Relaxed point defects in Ru8Te13S3 (R3)

Each is one defect in a periodic cell, named by the atoms that it adds and removes. Nearby atoms may have rearranged, and its site needn't be the most stable one. Unless it was free, the lattice is the bulk crystal's, which may come from another functional.

One interstitial S atom (Ru32S13Te52, charge +3, atomic moments summing to 0.9 μB), loosely relaxed in r2SCAN+rVV10:
97
Lattice="-8.9234 -5.152 7.2181 0 10.3039 7.2181 -8.9234 5.152 -7.2181" pbc="T T T"
Ru -8.932 5.17 -7.148
Te -8.892 5.133 -3.155
Te -11.144 2.632 -2.313
Te -10 8.373 -2.299
Te -5.574 4.372 -2.242
Te -7.795 1.906 -1.345
Te -12.27 5.811 -1.326
Te -6.684 7.728 -1.348
Te -8.906 5.156 -0.355
Ru -8.921 -0.005 0.039
Ru -2.279 3.907 0.023
Ru -13.387 7.739 0.046
Ru -4.47 7.733 0.026
Ru -13.34 -0.034 0.072
Ru -4.417 -0.03 0.087
Ru -15.682 3.839 0.144
Ru -6.739 3.826 0.095
Ru -11.139 3.929 0.067
Ru -8.881 7.704 0.064
Ru -11.217 11.579 0.1
Ru -6.695 11.629 0.073
Te -13.284 2.55 0.428
Te -8.93 10.303 0.445
Te -4.496 2.566 0.459
Te -1.252 1.906 1.321
Te -15.559 -0.253 1.401
Te -6.667 -0.098 1.386
Te -9.938 2.004 1.385
Te -5.678 5.832 1.398
Te -14.571 5.873 1.419
Te -11.131 7.652 1.396
Te -5.518 9.71 1.386
Te -10.137 13.544 1.413
S -15.948 2.592 2.045
S -12.219 -0.666 2.221
S -3.331 -0.663 2.241
S -7.817 3.206 2.232
S -11.141 5.19 2.224
S -7.788 7.081 2.224
S -12.298 10.925 2.246
S -6.692 12.818 2.24
S -2.33 5.257 2.26
Te -13.243 2.57 3.202
Te -4.464 2.595 3.182
Te -8.932 10.294 3.167
Ru -8.922 5.157 3.469
Ru -15.513 1.176 3.627
Ru -11.114 1.229 3.567
Ru -2.232 1.25 3.559
Ru -6.721 1.314 3.576
Ru -13.33 5.167 3.57
Ru -4.421 5.19 3.579
Ru -6.71 8.956 3.569
Ru -11.207 9.051 3.574
Ru -2.295 9.07 3.582
Ru -8.873 12.886 3.574
Te -8.889 -0.011 3.967
Te -13.39 7.735 4.058
Te -4.481 7.739 4.066
Te -11.16 -2.52 4.889
Te -5.599 -0.662 4.894
Te -9.974 3.207 4.905
Te -15.622 5.208 4.897
Te -6.705 5.222 4.914
Te -10.091 7.057 4.904
Te -14.448 10.917 4.919
Te -5.529 10.898 4.917
Te -1.228 7.142 4.998
Te -7.807 -3.237 5.849
Te -12.289 0.654 5.863
Te -6.686 2.61 5.872
Te -12.253 4.497 5.875
Te -3.352 4.514 5.884
Te -16.748 8.369 5.881
Te -7.831 8.363 5.87
Te -11.141 10.317 5.871
Te -2.238 10.332 5.872
Te -9.007 0.07 6.725
Te -13.378 7.71 6.859
Te -4.477 7.73 6.876
Ru -8.884 2.554 7.295
Ru -11.199 6.41 7.29
Ru -6.7 6.491 7.301
Te -8.928 5.157 7.66
Te -11.158 2.52 8.609
Te -5.514 4.585 8.621
Te -10.127 8.389 8.595
S -8.495 -1.228 9.157
S -12.294 5.763 9.444
S -6.707 7.746 9.446
S -7.806 2.014 9.469
Te -8.94 5.157 10.383
Ru -9.007 0.162 10.714
Ru -13.375 7.681 10.693
Ru -4.467 7.725 10.706
Ru -6.717 3.82 10.798
Ru -8.87 7.749 10.782

Ru in place of one Te atom (Ru33S12Te51, charge +2), loosely relaxed in r2SCAN+rVV10:
96
Lattice="-8.9234 -5.152 7.2181 0 10.3039 7.2181 -8.9234 5.152 -7.2181" pbc="T T T"
Ru -8.91 5.141 -7.176
Ru -6.742 6.468 -3.622
Te -8.934 5.144 -3.166
Te -11.164 2.632 -2.319
Te -5.62 4.502 -2.296
Te -10.008 8.334 -2.328
Te -7.794 1.918 -1.351
Te -12.298 5.78 -1.349
Te -6.715 7.751 -1.308
Te -8.941 5.13 -0.361
Ru -8.917 0.004 0.024
Ru -13.401 7.725 0.03
Ru -13.359 -0.034 0.08
Ru -4.422 -0.04 0.062
Ru -15.66 3.839 0.075
Ru -6.735 3.844 0.062
Ru -11.161 3.897 0.073
Ru -2.224 3.917 0.086
Ru -8.909 7.683 0.068
Ru -11.189 11.568 0.056
Ru -4.539 7.891 0.171
Ru -6.567 11.456 0.208
Te -13.394 2.568 0.44
Te -4.46 2.57 0.438
Te -8.912 10.264 0.444
Te -15.599 -0.088 1.401
Te -6.674 -0.094 1.395
Te -9.977 1.983 1.396
Te -1.048 1.983 1.391
Te -14.597 5.823 1.392
Te -5.689 5.823 1.396
Te -11.164 7.629 1.391
Te -10.128 13.549 1.393
Ru -5.327 9.802 1.474
S -3.326 -0.654 2.211
S -12.246 -0.644 2.226
S -16.751 3.195 2.22
S -7.836 3.183 2.223
S -11.18 5.163 2.219
S -2.25 5.167 2.218
S -7.795 7.109 2.166
S -12.295 10.93 2.216
S -6.689 12.884 2.274
Te -13.392 2.569 3.168
Te -4.47 2.569 3.16
Te -8.941 10.315 3.159
Ru -6.618 9.038 3.361
Ru -8.946 5.15 3.463
Ru -11.166 1.24 3.585
Ru -2.247 1.223 3.563
Ru -6.743 1.321 3.57
Ru -13.353 5.167 3.579
Ru -4.423 5.174 3.552
Ru -15.619 8.951 3.579
Ru -11.201 9.043 3.576
Ru -2.273 9.032 3.582
Ru -8.869 12.888 3.573
Te -4.45 7.721 4.015
Te -8.927 0.001 4.057
Te -13.392 7.719 4.05
Te -11.156 -2.507 4.904
Te -5.634 -0.679 4.899
Te -10.007 3.199 4.911
Te -15.615 5.187 4.903
Te -6.707 5.206 4.895
Te -1.148 7.048 4.912
Te -10.067 7.064 4.887
Te -14.451 10.923 4.901
Te -5.511 10.942 4.894
Te -7.792 -3.236 5.871
Te -12.285 0.662 5.911
Te -6.7 2.59 5.866
Te -12.273 4.54 5.885
Te -3.343 4.489 5.862
Te -16.718 8.345 5.892
Te -7.8 8.384 5.854
Te -11.157 10.325 5.878
Te -2.216 10.325 5.876
Te -4.461 7.726 6.845
Te -8.92 -0.001 6.859
Te -13.367 7.731 6.861
Ru -8.893 2.553 7.281
Ru -11.171 6.439 7.259
Ru -6.677 6.489 7.276
Te -8.912 5.163 7.654
Te -11.112 2.49 8.625
Te -5.514 4.565 8.61
Te -10.112 8.407 8.614
S -7.779 1.928 9.437
S -12.366 5.753 9.392
S -6.699 7.751 9.437
Te -8.921 5.155 10.385
Ru -8.927 0.001 10.691
Ru -4.465 7.727 10.676
Ru -13.412 7.756 10.692
Ru -8.878 7.748 10.795

Ru in place of one Te atom (Ru33S12Te51, charge +4), loosely relaxed in r2SCAN+rVV10:
96
Lattice="-8.9234 -5.152 7.2181 0 10.3039 7.2181 -8.9234 5.152 -7.2181" pbc="T T T"
Te -8.922 5.152 -3.184
Te -11.14 2.649 -2.321
Te -5.648 4.488 -2.322
Te -9.987 8.322 -2.321
Te -7.805 1.937 -1.353
Te -12.271 5.791 -1.353
Te -6.694 7.732 -1.356
Te -8.927 5.154 -0.366
Ru -8.915 0.015 0.038
Ru -13.379 7.713 0.038
Ru -4.479 7.732 0.038
Ru -13.351 -0.023 0.06
Ru -4.435 -0.032 0.062
Ru -15.659 3.859 0.062
Ru -11.143 3.92 0.07
Ru -6.75 3.851 0.069
Ru -2.229 3.901 0.065
Ru -8.878 7.693 0.066
Ru -11.19 11.577 0.063
Ru -6.676 11.632 0.067
Te -13.371 2.591 0.443
Te -4.487 2.582 0.444
Te -8.917 10.286 0.447
Te -15.604 -0.084 1.362
Te -6.678 -0.066 1.395
Te -9.962 2.014 1.408
Te -1.043 1.986 1.366
Te -14.567 5.817 1.398
Te -5.689 5.825 1.41
Te -11.121 7.621 1.4
Te -5.527 9.709 1.4
Te -10.122 13.558 1.365
S -12.268 -0.61 2.227
S -3.311 -0.641 2.202
S -16.745 3.186 2.201
S -7.837 3.209 2.234
S -2.262 5.136 2.226
S -11.144 5.18 2.233
S -7.789 7.06 2.233
S -12.238 10.923 2.225
S -6.714 12.907 2.207
Te -13.378 2.599 3.173
Te -4.484 2.573 3.174
Te -8.907 10.285 3.175
Ru -2.242 1.218 3.546
Ru -15.669 1.332 3.543
Ru -8.925 5.15 3.504
Ru -8.861 12.901 3.547
Ru -11.169 1.229 3.587
Ru -6.757 1.305 3.578
Ru -13.337 5.201 3.579
Ru -4.405 5.17 3.586
Ru -6.676 8.946 3.58
Ru -11.193 9.055 3.582
Te -8.95 -0.025 4.061
Te -4.422 7.718 4.059
Te -13.388 7.764 4.059
Te -11.205 -2.502 4.883
Te -5.602 -0.658 4.895
Te -15.614 5.187 4.894
Te -1.155 7.008 4.881
Te -5.555 10.93 4.897
Te -14.414 10.953 4.88
Te -9.981 3.223 4.972
Te -6.723 5.206 4.968
Te -10.067 7.028 4.972
Te -7.748 -3.2 5.848
Te -16.745 8.311 5.849
Te -12.31 0.635 5.871
Te -6.716 2.588 5.906
Te -12.252 4.523 5.906
Te -3.321 4.479 5.869
Te -7.806 8.344 5.91
Te -11.141 10.341 5.867
Te -2.277 10.346 5.851
Te -8.934 0.013 6.867
Te -13.372 7.73 6.867
Te -4.469 7.718 6.866
Ru -8.897 2.547 7.413
Ru -11.196 6.434 7.411
Ru -6.675 6.477 7.411
Te -8.921 5.154 8.263
Te -11.194 2.441 8.587
Te -5.437 4.542 8.592
Te -10.141 8.478 8.591
S -7.809 1.891 9.437
S -12.302 5.816 9.44
S -6.658 7.744 9.44
Ru -8.934 -0.019 10.669
Ru -6.879 3.909 10.698
Ru -11.013 4.01 10.697
Ru -8.872 7.527 10.701
Ru -13.401 7.746 10.668
Ru -4.442 7.728 10.666
Ru -8.923 5.148 11.194
Ru -8.924 5.154 14.286

Ru in place of one Te atom (Ru33S12Te51, charge -2), loosely relaxed in r2SCAN+rVV10:
96
Lattice="-8.9234 -5.152 7.2181 0 10.3039 7.2181 -8.9234 5.152 -7.2181" pbc="T T T"
Ru -8.933 5.159 -7.191
Ru -6.747 6.468 -3.655
Te -8.946 5.151 -3.182
Te -11.168 2.657 -2.308
Te -5.641 4.475 -2.326
Te -10.009 8.312 -2.312
Te -7.817 1.929 -1.356
Te -12.487 5.668 -1.445
Te -6.7 7.728 -1.351
Te -8.959 5.155 -0.368
Ru -8.935 0.004 0.034
Ru -15.634 3.872 0.041
Ru -13.409 7.715 0.039
Ru -4.468 7.721 0.027
Ru -13.353 -0.024 0.064
Ru -4.435 -0.032 0.076
Ru -11.167 3.897 0.071
Ru -6.759 3.854 0.054
Ru -2.239 3.906 0.073
Ru -8.896 7.694 0.065
Ru -11.198 11.546 0.065
Ru -6.695 11.635 0.07
Te -13.402 2.594 0.391
Te -4.488 2.579 0.426
Te -8.925 10.293 0.424
Te -15.607 -0.07 1.375
Te -6.675 -0.086 1.4
Te -9.978 2.001 1.379
Te -1.06 1.989 1.387
Te -14.576 5.803 1.382
Te -5.667 5.815 1.38
Te -11.15 7.62 1.362
Te -5.528 9.705 1.382
Te -10.138 13.536 1.381
S -12.256 -0.641 2.22
S -3.365 -0.602 2.235
S -16.766 3.199 2.245
S -7.854 3.277 2.184
S -11.171 5.155 2.214
S -2.249 5.158 2.23
S -7.804 7.081 2.224
S -12.232 10.847 2.207
S -6.708 12.889 2.222
Te -13.393 2.565 3.145
Te -4.464 2.576 3.172
Te -8.93 10.295 3.164
Ru -2.259 1.222 3.543
Ru -8.936 5.149 3.46
Ru -4.535 -2.403 3.562
Ru -11.148 1.231 3.557
Ru -13.339 5.162 3.566
Ru -4.43 5.162 3.57
Ru -11.195 9.023 3.551
Ru -6.71 8.955 3.568
Ru -2.285 9.042 3.572
Ru -8.892 12.896 3.56
Ru -6.642 1.191 3.669
Te -13.391 7.72 4.043
Te -8.898 -0.031 4.069
Te -4.475 7.718 4.051
Ru -5.637 -0.68 4.813
Te -11.172 -2.52 4.903
Te -9.982 3.179 4.902
Te -15.625 5.207 4.901
Te -6.708 5.181 4.906
Te -10.094 7.039 4.91
Te -1.177 7.045 4.906
Te -14.454 10.937 4.908
Te -5.532 10.912 4.904
Te -7.793 -3.188 5.859
Te -12.282 0.636 5.863
Te -6.688 2.524 5.903
Te -12.271 4.493 5.867
Te -3.355 4.478 5.87
Te -16.746 8.372 5.875
Te -7.816 8.36 5.88
Te -11.162 10.31 5.85
Te -2.24 10.309 5.876
Te -8.923 -0.014 6.878
Te -13.389 7.725 6.865
Te -4.464 7.713 6.882
Ru -8.894 2.536 7.296
Ru -11.203 6.408 7.293
Ru -6.688 6.471 7.309
Te -8.925 5.141 7.655
Te -11.147 2.492 8.604
Te -5.503 4.549 8.611
Te -10.131 8.392 8.6
S -12.29 5.774 9.447
S -7.795 1.923 9.452
S -6.742 7.769 9.469
Te -8.935 5.142 10.389
Ru -8.941 -0.012 10.696
Ru -13.4 7.723 10.683
Ru -6.704 3.813 10.789
Ru -8.888 7.742 10.778

Ru in place of one Te atom (Ru33S12Te51, charge +3, atomic moments summing to 0.9 μB), loosely relaxed in r2SCAN+rVV10:
96
Lattice="-8.9234 -5.152 7.2181 0 10.3039 7.2181 -8.9234 5.152 -7.2181" pbc="T T T"
Te -8.924 5.152 -3.177
Te -11.14 2.647 -2.317
Te -5.647 4.49 -2.316
Te -9.989 8.324 -2.317
Te -7.803 1.935 -1.35
Te -12.272 5.788 -1.349
Te -6.699 7.734 -1.35
Te -8.925 5.151 -0.36
Ru -8.915 0.014 0.036
Ru -13.379 7.712 0.035
Ru -4.48 7.73 0.035
Ru -13.351 -0.026 0.06
Ru -4.428 -0.029 0.066
Ru -15.657 3.849 0.07
Ru -6.746 3.846 0.074
Ru -11.145 3.917 0.074
Ru -2.227 3.906 0.065
Ru -8.884 7.692 0.071
Ru -11.193 11.574 0.063
Ru -6.683 11.635 0.071
Te -13.373 2.583 0.443
Te -4.478 2.581 0.444
Te -8.92 10.289 0.446
Te -15.601 -0.085 1.372
Te -6.676 -0.068 1.397
Te -9.96 2.011 1.406
Te -1.045 1.99 1.373
Te -14.569 5.816 1.397
Te -5.687 5.825 1.409
Te -11.127 7.624 1.403
Te -5.525 9.71 1.399
Te -10.125 13.555 1.374
S -12.265 -0.617 2.227
S -3.311 -0.643 2.209
S -16.747 3.187 2.209
S -7.834 3.208 2.239
S -2.257 5.141 2.228
S -11.148 5.177 2.237
S -7.788 7.065 2.236
S -12.248 10.927 2.227
S -6.71 12.907 2.214
Te -13.381 2.595 3.175
Te -4.48 2.573 3.175
Te -8.91 10.289 3.176
Ru -8.925 5.152 3.499
Ru -11.167 1.236 3.583
Ru -2.241 1.222 3.554
Ru -15.669 1.33 3.552
Ru -6.751 1.311 3.581
Ru -13.338 5.195 3.581
Ru -4.408 5.17 3.583
Ru -6.682 8.952 3.583
Ru -11.195 9.055 3.582
Ru -8.862 12.901 3.554
Te -8.947 -0.02 4.061
Te -4.426 7.72 4.06
Te -13.391 7.76 4.06
Te -11.19 -2.505 4.883
Te -5.61 -0.66 4.904
Te -15.614 5.192 4.903
Te -1.158 7.023 4.88
Te -14.426 10.942 4.878
Te -5.548 10.926 4.906
Te -9.978 3.219 4.967
Te -6.721 5.21 4.962
Te -10.073 7.031 4.965
Te -7.762 -3.219 5.844
Te -16.754 8.333 5.843
Te -2.254 10.343 5.846
Te -12.304 0.635 5.869
Te -6.714 2.592 5.906
Te -12.249 4.521 5.905
Te -3.324 4.481 5.868
Te -7.808 8.343 5.909
Te -11.143 10.339 5.868
Te -8.926 0.009 6.865
Te -13.378 7.727 6.862
Te -4.466 7.722 6.863
Ru -8.894 2.546 7.404
Ru -11.2 6.431 7.399
Ru -6.674 6.48 7.4
Te -8.921 5.156 8.221
Te -11.187 2.446 8.584
Te -5.447 4.546 8.589
Te -10.14 8.465 8.589
S -7.808 1.888 9.437
S -12.303 5.822 9.438
S -6.656 7.742 9.439
Ru -8.931 -0.015 10.681
Ru -6.862 3.884 10.697
Ru -11.031 4.009 10.69
Ru -8.864 7.559 10.705
Ru -13.399 7.744 10.682
Ru -4.446 7.729 10.68
Ru -8.923 5.146 11.057
Ru -8.924 5.153 14.347

Ru in place of one Te atom (Ru33S12Te51, charge +1, atomic moments summing to 1 μB), loosely relaxed in r2SCAN+rVV10:
96
Lattice="-8.9234 -5.152 7.2181 0 10.3039 7.2181 -8.9234 5.152 -7.2181" pbc="T T T"
Ru -8.914 5.143 -7.182
Ru -6.735 6.465 -3.632
Te -8.93 5.148 -3.168
Te -11.161 2.633 -2.313
Te -5.621 4.5 -2.291
Te -10.002 8.336 -2.318
Te -7.795 1.914 -1.355
Te -12.296 5.786 -1.355
Te -6.706 7.747 -1.316
Te -8.938 5.133 -0.362
Ru -8.919 0 0.028
Ru -13.396 7.727 0.032
Ru -13.348 -0.031 0.082
Ru -4.416 -0.035 0.061
Ru -15.666 3.836 0.077
Ru -6.741 3.839 0.067
Ru -11.164 3.907 0.076
Ru -2.232 3.92 0.081
Ru -8.899 7.678 0.072
Ru -4.524 7.851 0.134
Ru -11.187 11.562 0.061
Ru -6.59 11.506 0.183
Te -13.393 2.57 0.443
Te -4.464 2.573 0.438
Te -8.901 10.263 0.449
Te -15.597 -0.089 1.392
Te -6.67 -0.094 1.386
Te -9.976 1.989 1.391
Te -1.048 1.989 1.382
Te -14.596 5.821 1.391
Te -5.691 5.834 1.4
Te -11.155 7.628 1.389
Te -10.13 13.549 1.386
Ru -5.331 9.796 1.473
S -3.327 -0.655 2.215
S -12.246 -0.647 2.229
S -16.754 3.197 2.227
S -7.837 3.188 2.228
S -11.173 5.166 2.23
S -2.248 5.171 2.22
S -7.799 7.089 2.181
S -12.296 10.93 2.219
S -6.691 12.886 2.264
Te -13.391 2.578 3.169
Te -4.469 2.573 3.158
Te -8.942 10.315 3.158
Ru -6.641 9.032 3.403
Ru -8.945 5.153 3.477
Ru -11.165 1.243 3.578
Ru -2.242 1.231 3.559
Ru -6.74 1.316 3.566
Ru -13.351 5.175 3.579
Ru -4.422 5.172 3.555
Ru -11.2 9.04 3.573
Ru -2.263 9.021 3.586
Ru -8.875 12.895 3.567
Te -4.457 7.729 4
Te -8.929 0.001 4.053
Te -13.393 7.726 4.061
Te -11.159 -2.512 4.901
Te -5.633 -0.677 4.905
Te -10.012 3.199 4.919
Te -15.614 5.19 4.914
Te -6.701 5.21 4.9
Te -1.146 7.046 4.919
Te -10.072 7.067 4.895
Te -14.451 10.921 4.908
Te -5.517 10.935 4.889
Te -7.798 8.388 5.845
Te -7.796 -3.235 5.865
Te -12.287 0.666 5.898
Te -6.697 2.592 5.862
Te -12.288 4.526 5.89
Te -3.339 4.492 5.859
Te -16.717 8.343 5.888
Te -11.155 10.32 5.873
Te -2.216 10.32 5.868
Te -4.457 7.726 6.832
Te -8.924 0 6.86
Te -13.366 7.723 6.879
Ru -11.173 6.431 7.249
Ru -8.884 2.552 7.287
Ru -6.682 6.498 7.278
Te -8.915 5.158 7.656
Te -11.116 2.494 8.613
Te -5.515 4.571 8.604
Te -10.121 8.398 8.605
S -7.777 1.926 9.442
S -12.355 5.723 9.425
S -6.696 7.751 9.44
Te -8.925 5.152 10.385
Ru -8.925 -0.002 10.697
Ru -4.466 7.726 10.684
Ru -13.421 7.754 10.696
Ru -6.695 3.808 10.791
Ru -8.882 7.748 10.786

Ru in place of one S atom (Ru33S11Te52, charge +2), loosely relaxed in r2SCAN+rVV10:
96
Lattice="-8.9234 -5.152 7.2181 0 10.3039 7.2181 -8.9234 5.152 -7.2181" pbc="T T T"
Te -8.934 5.148 -3.172
Te -11.146 2.635 -2.326
Te -5.64 4.459 -2.311
Te -9.981 8.311 -2.321
Te -7.792 1.914 -1.353
Te -12.301 5.779 -1.337
Te -6.681 7.754 -1.336
Te -8.916 5.153 -0.363
Ru -8.923 0 0.03
Ru -13.373 7.723 0.027
Ru -4.459 7.723 0.024
Ru -8.915 15.418 0.015
Ru -13.337 -0.015 0.07
Ru -4.418 -0.028 0.075
Ru -6.742 3.839 0.073
Ru -11.15 3.916 0.066
Ru -2.256 3.928 0.054
Ru -8.868 7.698 0.062
Ru -11.203 11.565 0.074
Ru -6.687 11.649 0.072
Ru -15.697 3.803 0.211
Te -13.361 2.57 0.431
Te -4.476 2.571 0.433
Te -8.923 10.302 0.437
Te -15.591 -0.087 1.36
Te -6.677 -0.089 1.385
Te -9.96 1.992 1.39
Te -1.103 1.952 1.379
Te -14.56 5.847 1.419
Te -5.666 5.823 1.394
Te -11.123 7.644 1.389
Te -5.501 9.722 1.393
Te -10.128 13.538 1.383
S -12.237 -0.651 2.224
S -3.332 -0.659 2.217
Ru -16.861 3.175 2.192
S -7.828 3.205 2.224
S -11.131 5.183 2.226
S -2.263 5.182 2.217
S -7.777 7.076 2.222
S -12.281 10.923 2.222
S -6.691 12.9 2.229
Te -13.364 2.61 3.159
Te -4.48 2.573 3.161
Te -8.914 10.305 3.16
Ru -15.727 1.48 3.485
Ru -8.915 5.151 3.468
Ru -8.872 -2.545 3.579
Ru -11.163 1.23 3.577
Ru -2.287 1.203 3.588
Ru -6.745 1.323 3.566
Ru -13.305 5.188 3.581
Ru -4.406 5.171 3.572
Ru -6.698 8.958 3.566
Ru -11.189 9.058 3.564
Ru -8.854 12.903 3.556
Te -8.919 0 4.055
Te -4.466 7.727 4.054
Te -13.367 7.751 4.063
Te -11.164 -2.519 4.903
Te -5.624 -0.68 4.857
Te -9.975 3.192 4.909
Te -15.567 5.217 4.912
Te -6.688 5.215 4.908
Te -10.081 7.06 4.905
Te -1.197 7.068 4.92
Te -14.441 10.921 4.901
Te -5.528 10.912 4.905
Te -7.794 -3.239 5.865
Te -12.3 0.642 5.856
Te -6.686 2.597 5.869
Te -12.232 4.501 5.882
Te -3.322 4.496 5.861
Te -16.747 8.347 5.857
Te -7.823 8.363 5.87
Te -11.143 10.325 5.863
Te -2.237 10.311 5.868
Te -8.941 0.009 6.882
Te -13.374 7.733 6.87
Te -4.465 7.727 6.861
Ru -8.87 2.548 7.316
Ru -11.193 6.42 7.301
Ru -6.688 6.488 7.294
Te -8.919 5.157 7.661
Te -11.136 2.491 8.614
Te -5.497 4.576 8.607
Te -10.121 8.405 8.613
S -7.769 1.95 9.439
S -12.283 5.776 9.443
S -6.702 7.749 9.436
Te -8.926 5.159 10.384
Ru -8.824 -0.064 10.62
Ru -13.392 7.722 10.686
Ru -4.458 7.722 10.674
Ru -6.7 3.802 10.787
Ru -11.204 3.901 10.786

Ru in place of one S atom (Ru33S11Te52, charge +4), relaxed in r2SCAN+rVV10:
96
Lattice="-8.9234 -5.152 7.2181 0 10.3039 7.2181 -8.9234 5.152 -7.2181" pbc="T T T"
Ru -11.12 6.39 -3.617
Te -8.919 5.09 -3.122
Te -11.141 2.611 -2.323
Te -5.615 4.459 -2.272
Te -10 8.318 -2.284
Te -12.279 5.778 -1.356
Te -7.778 1.904 -1.338
Te -6.704 7.733 -1.292
Te -8.909 5.129 -0.319
Ru -17.78 0.034 0.045
Ru -8.92 -0.012 0.034
Ru -13.385 7.731 0.013
Ru -4.469 7.731 0.032
Ru -13.337 -0.035 0.064
Ru -4.387 -0.015 0.088
Ru -6.722 3.833 0.098
Ru -11.154 3.905 0.074
Ru -2.185 3.959 0.129
Ru -8.881 7.683 0.091
Ru -11.196 11.573 0.08
Ru -6.707 11.655 0.101
Ru -15.72 3.785 0.197
Te -13.352 2.541 0.412
Te -4.405 2.577 0.469
Te -8.939 10.296 0.471
Te -15.575 -0.112 1.381
Te -6.655 -0.095 1.381
Te -9.954 1.976 1.391
Te -5.664 5.821 1.411
Te -14.618 5.904 1.353
Te -11.148 7.63 1.39
Te -5.511 9.729 1.412
Te -10.104 13.571 1.388
Te -0.76 2.152 1.523
S -12.231 -0.673 2.218
S -3.272 -0.623 2.213
S -7.81 3.187 2.227
S -11.177 5.153 2.19
S -7.783 7.072 2.239
S -12.285 10.932 2.221
S -6.689 12.885 2.245
S -2.294 5.208 2.256
Ru -16.07 3.623 2.537
Te -13.346 2.511 3.15
Te -4.439 2.573 3.182
Te -8.93 10.288 3.183
Ru -15.744 1.428 3.513
Ru -13.513 5.089 3.526
Ru -8.93 5.144 3.462
Ru -8.87 -2.537 3.562
Ru -11.152 1.211 3.58
Ru -6.728 1.312 3.571
Ru -4.393 5.176 3.58
Ru -11.215 9.025 3.564
Ru -6.702 8.956 3.58
Ru -8.844 12.888 3.568
Te -8.906 0.003 4.037
Te -13.417 7.709 4.047
Te -4.459 7.74 4.07
Te -11.144 -2.497 4.924
Te -5.592 -0.684 4.862
Te -9.998 3.197 4.895
Te -6.696 5.227 4.898
Te -10.093 7.044 4.898
Te -1.177 7.103 4.924
Te -14.428 10.915 4.884
Te -5.512 10.914 4.923
Te -15.672 5.226 4.978
Te -7.783 -3.221 5.806
Te -6.696 2.617 5.844
Te -12.276 0.632 5.896
Te -12.288 4.485 5.852
Te -3.335 4.517 5.882
Te -16.751 8.388 5.877
Te -7.829 8.362 5.869
Te -11.141 10.3 5.863
Te -2.192 10.361 5.906
Te -8.93 0.038 6.854
Te -13.395 7.718 6.861
Te -4.458 7.745 6.87
Ru -8.888 2.573 7.293
Ru -11.218 6.41 7.277
Ru -6.692 6.497 7.289
Te -8.93 5.172 7.643
Te -11.147 2.531 8.616
Te -5.503 4.587 8.593
Te -10.13 8.39 8.6
S -7.8 2.005 9.405
S -6.699 7.752 9.425
S -12.291 5.783 9.454
Te -8.929 5.174 10.367
Ru -8.944 -0.074 10.61
Ru -13.392 7.732 10.688
Ru -4.435 7.711 10.672
Ru -6.711 3.808 10.77
Ru -11.193 3.924 10.797

Ru in place of one S atom (Ru33S11Te52, charge +1, atomic moments summing to 1 μB), loosely relaxed in r2SCAN+rVV10:
96
Lattice="-8.9234 -5.152 7.2181 0 10.3039 7.2181 -8.9234 5.152 -7.2181" pbc="T T T"
Te -8.923 5.145 -3.173
Te -11.148 2.637 -2.328
Te -5.63 4.459 -2.31
Te -9.979 8.321 -2.326
Te -7.787 1.915 -1.351
Te -12.298 5.775 -1.337
Te -6.685 7.754 -1.343
Te -8.915 5.151 -0.363
Ru -8.923 0.002 0.03
Ru -2.254 3.927 0.046
Ru -13.376 7.72 0.029
Ru -4.461 7.728 0.029
Ru -8.911 15.418 0.008
Ru -13.341 -0.015 0.067
Ru -4.427 -0.03 0.07
Ru -6.738 3.84 0.074
Ru -11.146 3.908 0.066
Ru -8.875 7.699 0.061
Ru -11.202 11.574 0.075
Ru -6.681 11.643 0.071
Ru -15.678 3.807 0.154
Te -13.367 2.573 0.431
Te -4.47 2.57 0.432
Te -8.924 10.304 0.437
Te -15.599 -0.078 1.369
Te -6.679 -0.086 1.388
Te -9.96 1.992 1.394
Te -1.082 1.974 1.394
Te -14.569 5.829 1.42
Te -5.665 5.825 1.392
Te -11.128 7.644 1.39
Te -5.506 9.718 1.401
Te -10.124 13.547 1.39
S -3.33 -0.653 2.213
S -12.242 -0.647 2.22
Ru -16.844 3.203 2.22
S -7.823 3.204 2.225
S -11.138 5.18 2.222
S -2.261 5.182 2.215
S -7.781 7.076 2.217
S -12.283 10.921 2.218
S -6.695 12.899 2.225
Te -13.373 2.607 3.162
Te -4.464 2.567 3.161
Te -8.916 10.303 3.162
Ru -15.701 1.429 3.511
Ru -8.918 5.149 3.466
Ru -8.874 -2.55 3.576
Ru -11.166 1.232 3.575
Ru -2.27 1.198 3.595
Ru -6.741 1.325 3.567
Ru -13.308 5.187 3.588
Ru -4.408 5.165 3.568
Ru -6.703 8.947 3.575
Ru -11.195 9.058 3.568
Ru -2.289 9.062 3.573
Ru -8.855 12.899 3.564
Te -8.921 0 4.056
Te -13.373 7.746 4.06
Te -4.464 7.722 4.052
Te -11.165 -2.516 4.9
Te -5.619 -0.679 4.861
Te -9.98 3.19 4.906
Te -15.575 5.215 4.911
Te -6.689 5.212 4.906
Te -10.084 7.058 4.899
Te -1.202 7.075 4.918
Te -14.446 10.928 4.896
Te -5.526 10.912 4.897
Te -7.796 -3.24 5.867
Te -12.3 0.643 5.861
Te -6.683 2.594 5.872
Te -12.234 4.499 5.885
Te -3.323 4.497 5.864
Te -16.749 8.344 5.859
Te -7.829 8.36 5.877
Te -11.145 10.328 5.866
Te -2.235 10.321 5.876
Te -8.933 -0.003 6.881
Te -13.378 7.737 6.866
Te -4.467 7.725 6.86
Ru -8.874 2.543 7.303
Ru -11.192 6.427 7.295
Ru -6.69 6.484 7.294
Te -8.922 5.151 7.657
Te -11.135 2.494 8.617
Te -5.5 4.569 8.607
Te -10.123 8.408 8.614
S -7.765 1.952 9.437
S -12.284 5.781 9.437
S -6.703 7.749 9.436
Te -8.927 5.155 10.382
Ru -8.85 -0.034 10.641
Ru -13.39 7.722 10.682
Ru -4.454 7.725 10.668
Ru -6.701 3.804 10.788
